Relaxed crystal structures

BaRh3Pb6 (Cmcm), relaxed in r2SCAN:
{"group": "Cmcm", "cell": {"a": 8.3, "b": 27.244, "c": 4.561}, "sites": [["Ba", "4c", 0, 0.0903, 0.25], ["Rh", "4c", 0, 0.5375, 0.25], ["Rh", "8g", 0.1897, 0.7171, 0.25], ["Pb", "4c", 0, 0.2491, 0.25], ["Pb", "4c", 0, 0.635, 0.25], ["Pb", "8g", 0.199, 0.8278, 0.25], ["Pb", "8g", 0.2012, 0.4546, 0.25]]}

BaAg2Pb2 (I4/mmm), relaxed in r2SCAN:
{"group": "I4/mmm", "cell": {"a": 4.94, "c": 11.888}, "sites": [["Ba", "2a", 0, 0, 0], ["Ag", "4d", 0, 0.5, 0.25], ["Pb", "4e", 0, 0, 0.3722]]}

BaPd2Pb2 (P4/nmm), relaxed in r2SCAN:
{"group": "P4/nmm", "origin": 2, "cell": {"a": 4.918, "c": 10.844}, "sites": [["Ba", "2c", 0.25, 0.25, 0.2436], ["Pd", "2a", 0.75, 0.25, 0], ["Pb", "2b", 0.75, 0.25, 0.5], ["Pb", "2c", 0.25, 0.25, 0.8858], ["Pd", "2c", 0.25, 0.25, 0.6299]]}

BaPd2Pb3 (P6/mmm), relaxed in r2SCAN:
{"group": "P6/mmm", "cell": {"a": 6.509, "c": 4.415}, "sites": [["Ba", "1a", 0, 0, 0], ["Pd", "2c", "1/3", "2/3", 0], ["Pb", "3g", 0.5, 0, 0.5]]}

BaPd2Pb2 (I4/mmm), relaxed in r2SCAN:
{"group": "I4/mmm", "cell": {"a": 4.976, "c": 10.976}, "sites": [["Ba", "2a", 0, 0, 0], ["Pd", "4d", 0, 0.5, 0.25], ["Pb", "4e", 0, 0, 0.3545]]}

BaPd5Pb3 (Cmcm), relaxed in r2SCAN:
{"group": "Cmcm", "cell": {"a": 4.247, "b": 14.085, "c": 13.828}, "sites": [["Ba", "4c", 0, 0.8366, 0.25], ["Pb", "4c", 0, 0.108, 0.25], ["Pb", "8f", 0, 0.3764, 0.0428], ["Pd", "4a", 0, 0, 0], ["Pd", "8f", 0, 0.5472, 0.1427], ["Pd", "8f", 0, 0.1892, 0.0698]]}

BaPt5Pb3 (Cmcm), relaxed in r2SCAN:
{"group": "Cmcm", "cell": {"a": 4.253, "b": 13.928, "c": 14.158}, "sites": [["Ba", "4c", 0, 0.7677, 0.25], ["Pb", "4c", 0, 0.0373, 0.25], ["Pb", "8f", 0, 0.3554, 0.0399], ["Pt", "4a", 0, 0, 0], ["Pt", "8f", 0, 0.5328, 0.1295], ["Pt", "8f", 0, 0.1705, 0.0954]]}

BaPd5Pb3 (Cmcm), no spin, relaxed in r2SCAN:
{"group": "Cmcm", "cell": {"a": 4.249, "b": 14.081, "c": 13.827}, "sites": [["Ba", "4c", 0, 0.8352, 0.25], ["Pb", "4c", 0, 0.1071, 0.25], ["Pb", "8f", 0, 0.3762, 0.0429], ["Pd", "4a", 0, 0, 0], ["Pd", "8f", 0, 0.547, 0.1426], ["Pd", "8f", 0, 0.189, 0.0701]]}

BaPd3Pb2 (P6/mmm), no spin, relaxed in r2SCAN:
{"group": "P6/mmm", "cell": {"a": 6.238, "c": 4.281}, "sites": [["Ba", "1a", 0, 0, 0], ["Pb", "2c", "1/3", "2/3", 0], ["Pd", "3g", 0.5, 0, 0.5]]}

BaRh2Pb2 (I4/mmm), relaxed in r2SCAN:
{"group": "I4/mmm", "cell": {"a": 4.558, "c": 12.366}, "sites": [["Ba", "2a", 0, 0, 0], ["Rh", "4d", 0, 0.5, 0.25], ["Pb", "4e", 0, 0, 0.3629]]}

BaMg5Pb3 (Cmcm), relaxed in r2SCAN:
{"group": "Cmcm", "cell": {"a": 4.721, "b": 15.492, "c": 14.063}, "sites": [["Ba", "4c", 0, 0.8381, 0.25], ["Pb", "4c", 0, 0.109, 0.25], ["Pb", "8f", 0, 0.3769, 0.057], ["Mg", "4a", 0, 0, 0], ["Mg", "8f", 0, 0.5539, 0.1411], ["Mg", "8f", 0, 0.1907, 0.0588]]}

BaAu2Pb2 (I4/mmm), no spin, relaxed in r2SCAN:
{"group": "I4/mmm", "cell": {"a": 5.064, "c": 11.389}, "sites": [["Ba", "2a", 0, 0, 0], ["Au", "4d", 0, 0.5, 0.25], ["Pb", "4e", 0, 0, 0.365]]}

Li2BaPb3 (P6/mmm), relaxed in r2SCAN:
{"group": "P6/mmm", "cell": {"a": 6.53, "c": 4.63}, "sites": [["Ba", "1a", 0, 0, 0], ["Li", "2c", "1/3", "2/3", 0], ["Pb", "3g", 0.5, 0, 0.5]]}
